Relaxed structures: Im-3m Ta(110) on Pm-3m SrTiO3(100)

6 cells of Ta(110) on 3 of SrTiO3(100), with [1-1-1] along [011]; the film is strained by +2.6% and −3.3% in the plane and +0.4% along its normal. The learned potential PET-MAD placed the film on the substrate, for up to three pairs of terminations. DFT then relaxed up to 6 Å on each side of the interface, with the rest of the substrate held and the rest of the film rigid, and the same atoms of each slab alone.

The interface (O45Sr15Ta30Ti15), relaxed in r2SCAN+rVV10:
105
Lattice="3.902 3.902 0 -7.804 3.902 0 0 0 43.2" pbc="T T F"
O -1.954 1.948 7.091
O 1.948 1.948 7.091
O -1.954 5.85 7.091
Sr -7.8 3.904 7.299
Sr -3.898 3.904 7.299
Sr 0.004 3.904 7.299
O -0.001 1.949 9.037
Ti -1.95 1.952 8.991
Ti 1.952 1.952 8.991
O -5.854 3.9 9.036
O -1.952 3.9 9.036
O 1.95 3.9 9.036
O -3.903 5.851 9.037
Ti -1.95 5.854 8.991
O -0.001 5.851 9.037
Sr 0.002 0.001 11.045
O -1.952 1.949 11.002
O 1.95 1.949 11.002
Sr -3.9 3.903 11.045
Sr 0.002 3.903 11.045
O -1.952 5.851 11.002
O -3.902 1.951 12.937
Ti -1.951 1.951 12.937
O 0 1.951 12.937
Ti 1.951 1.951 12.937
O -5.853 3.902 12.937
O -1.951 3.902 12.937
O 1.951 3.902 12.937
O -3.902 5.853 12.937
Ti -1.951 5.853 12.937
Sr 0 0 14.888
O -1.951 1.951 14.888
O 1.951 1.951 14.888
Sr -3.902 3.902 14.888
Sr 0 3.902 14.888
O -1.951 5.853 14.888
O -3.902 1.951 16.839
Ti -1.951 1.951 16.839
O 0 1.951 16.839
Ti 1.951 1.951 16.839
O -5.853 3.902 16.839
O -1.951 3.902 16.839
O 1.951 3.902 16.839
O -3.902 5.853 16.839
Ti -1.951 5.853 16.839
Sr 0 0 18.79
O -1.951 1.951 18.79
O 1.951 1.951 18.79
Sr -3.902 3.902 18.79
Sr 0 3.902 18.79
O -1.951 5.853 18.79
Ti -1.947 1.935 20.706
O 0 1.952 20.721
Ti 1.946 1.967 20.706
O 1.952 3.902 20.718
O -5.85 3.917 20.793
O -1.954 3.887 20.792
O 0.01 5.847 20.779
O -3.911 5.859 20.778
Ti -1.952 5.853 20.755
Sr -7.742 3.898 22.622
Sr -0.063 3.906 22.622
O -1.864 1.841 22.725
O 1.864 2.061 22.725
Sr -3.903 3.902 22.662
O -1.952 5.853 22.691
Ti -2.011 1.919 24.623
Ti -5.794 5.886 24.623
O -2.151 3.824 24.717
O -5.655 3.981 24.717
O -0.027 5.624 24.691
Ti -1.952 5.853 24.681
O -3.876 6.082 24.692
O 0 1.952 24.998
O 1.951 3.903 25.189
Ta -2.221 3.722 26.824
Ta -5.584 4.083 26.824
Ta -0.24 5.603 26.839
Ta -3.664 6.104 26.839
Ta -0.922 0.946 26.914
Ta 0.921 2.959 26.914
Ta 0.647 0.651 29.235
Ta -2.595 1.306 29.218
Ta 2.594 2.598 29.219
Ta -0.649 3.252 29.235
Ta -1.952 5.854 29.202
Ta -3.903 3.903 29.258
Ta -0.976 0.977 31.55
Ta 0.975 2.928 31.55
Ta -2.277 3.578 31.55
Ta -5.529 4.228 31.55
Ta -0.326 5.529 31.55
Ta -3.578 6.179 31.55
Ta 0.65 0.654 33.918
Ta -2.602 1.304 33.918
Ta 2.601 2.605 33.918
Ta -0.651 3.255 33.918
Ta -3.903 3.906 33.918
Ta -1.952 5.857 33.918
Ta -0.978 0.979 36.13
Ta 0.973 2.93 36.13
Ta -2.279 3.58 36.13
Ta -5.53 4.231 36.13
Ta -0.328 5.532 36.13
Ta -3.579 6.182 36.13

The strained slab of Im-3m Ta(110) alone (Ta30), relaxed in r2SCAN+rVV10:
30
Lattice="3.902 3.902 0 -7.804 3.902 0 0 0 22.4" pbc="T T F"
Ta -0.976 0.978 6.615
Ta 0.975 2.928 6.614
Ta -2.278 3.578 6.614
Ta -5.529 4.229 6.615
Ta -0.327 5.53 6.615
Ta -3.578 6.18 6.614
Ta 0.649 0.652 8.852
Ta -2.603 1.302 8.852
Ta 2.6 2.603 8.852
Ta -0.652 3.253 8.852
Ta -3.903 3.903 8.852
Ta -1.953 5.854 8.852
Ta -0.977 0.976 11.201
Ta 0.974 2.926 11.201
Ta -2.278 3.577 11.201
Ta -5.529 4.227 11.201
Ta -0.327 5.528 11.201
Ta -3.578 6.178 11.201
Ta 0.649 0.653 13.569
Ta -2.603 1.303 13.569
Ta 2.6 2.604 13.569
Ta -0.652 3.254 13.569
Ta -3.903 3.904 13.569
Ta -1.952 5.856 13.569
Ta -0.979 0.978 15.782
Ta 0.972 2.929 15.782
Ta -2.28 3.579 15.782
Ta -5.531 4.23 15.782
Ta -0.329 5.53 15.782
Ta -3.58 6.181 15.782

The interface (O45Sr15Ta30Ti15), relaxed in r2SCAN+rVV10:
105
Lattice="3.902 3.902 0 -7.804 3.902 0 0 0 43.2" pbc="T T F"
O -3.856 1.979 6.924
O 0.046 1.979 6.924
O -5.815 3.936 6.918
O -1.913 3.936 6.918
O 1.989 3.936 6.918
O -3.856 5.881 6.924
Ti -2.012 1.905 7.011
Ti 1.89 1.905 7.011
Ti -2.012 5.807 7.011
Sr -3.937 3.886 8.752
Sr -0.035 3.886 8.752
Sr 3.867 3.886 8.752
O -1.932 1.957 8.852
O -5.834 5.859 8.852
O -1.932 5.859 8.852
Ti -1.994 1.948 10.82
Ti 1.908 1.948 10.82
O -3.88 1.952 10.802
O 0.022 1.952 10.802
O -5.825 3.902 10.803
O -1.923 3.902 10.803
O 1.979 3.902 10.803
Ti -1.994 5.85 10.82
O -3.88 5.854 10.802
Sr 0 0 12.742
O -1.951 1.951 12.742
O 1.951 1.951 12.742
Sr -3.902 3.902 12.742
Sr 0 3.902 12.742
O -1.951 5.853 12.742
O -3.902 1.951 14.693
Ti -1.951 1.951 14.693
O 0 1.951 14.693
Ti 1.951 1.951 14.693
O -5.853 3.902 14.693
O -1.951 3.902 14.693
O 1.951 3.902 14.693
O -3.902 5.853 14.693
Ti -1.951 5.853 14.693
Sr 0 0 16.643
O -1.951 1.951 16.643
O 1.951 1.951 16.643
Sr -3.902 3.902 16.643
Sr 0 3.902 16.643
O -1.951 5.853 16.643
O -3.902 1.951 18.595
Ti -1.951 1.951 18.595
O 0 1.951 18.595
Ti 1.951 1.951 18.595
O -5.853 3.902 18.595
O -1.951 3.902 18.595
O 1.951 3.902 18.595
O -3.902 5.853 18.595
Ti -1.951 5.853 18.595
Sr 0 0 20.488
Sr -3.91 3.899 20.48
Sr 0.008 3.904 20.48
O -1.966 1.935 20.584
O 1.951 1.95 20.585
O -1.936 5.868 20.584
Ti -1.924 1.972 22.46
O 0.01 1.973 22.514
O -1.95 3.901 22.481
O -3.912 5.828 22.515
Ti -1.978 5.83 22.459
Ti -5.853 5.852 22.475
O -5.882 3.885 22.573
O 1.98 3.916 22.574
O 0.001 5.851 22.602
Sr -3.948 3.856 24.205
Sr 0.047 3.945 24.205
Sr -3.902 7.802 24.239
O -5.853 5.851 24.635
O -1.767 2.131 24.671
O -2.133 5.67 24.671
Ta -1.587 2.353 26.628
Ta -2.312 5.447 26.627
Ta -5.854 5.85 26.62
Ta -4.342 3.45 27.365
Ta 0.442 4.349 27.365
Ta -3.902 7.801 27.39
Ta 0.291 2.247 29.323
Ta -4.194 5.548 29.324
Ta -2.873 2.873 29.464
Ta -6.141 3.599 29.471
Ta 2.238 4.195 29.471
Ta -1.031 4.92 29.463
Ta -1.301 2.596 31.794
Ta -4.553 3.247 31.794
Ta 0.649 4.547 31.794
Ta -2.602 5.197 31.794
Ta -5.854 5.848 31.794
Ta -3.903 7.799 31.794
Ta 0.325 2.273 34.162
Ta -2.927 2.924 34.162
Ta -6.179 3.574 34.162
Ta 2.276 4.224 34.162
Ta -0.976 4.875 34.162
Ta -4.228 5.525 34.162
Ta 1.948 1.948 36.374
Ta -1.304 2.599 36.374
Ta -4.555 3.249 36.374
Ta 3.899 3.899 36.374
Ta 0.648 4.55 36.374
Ta -2.604 5.2 36.374
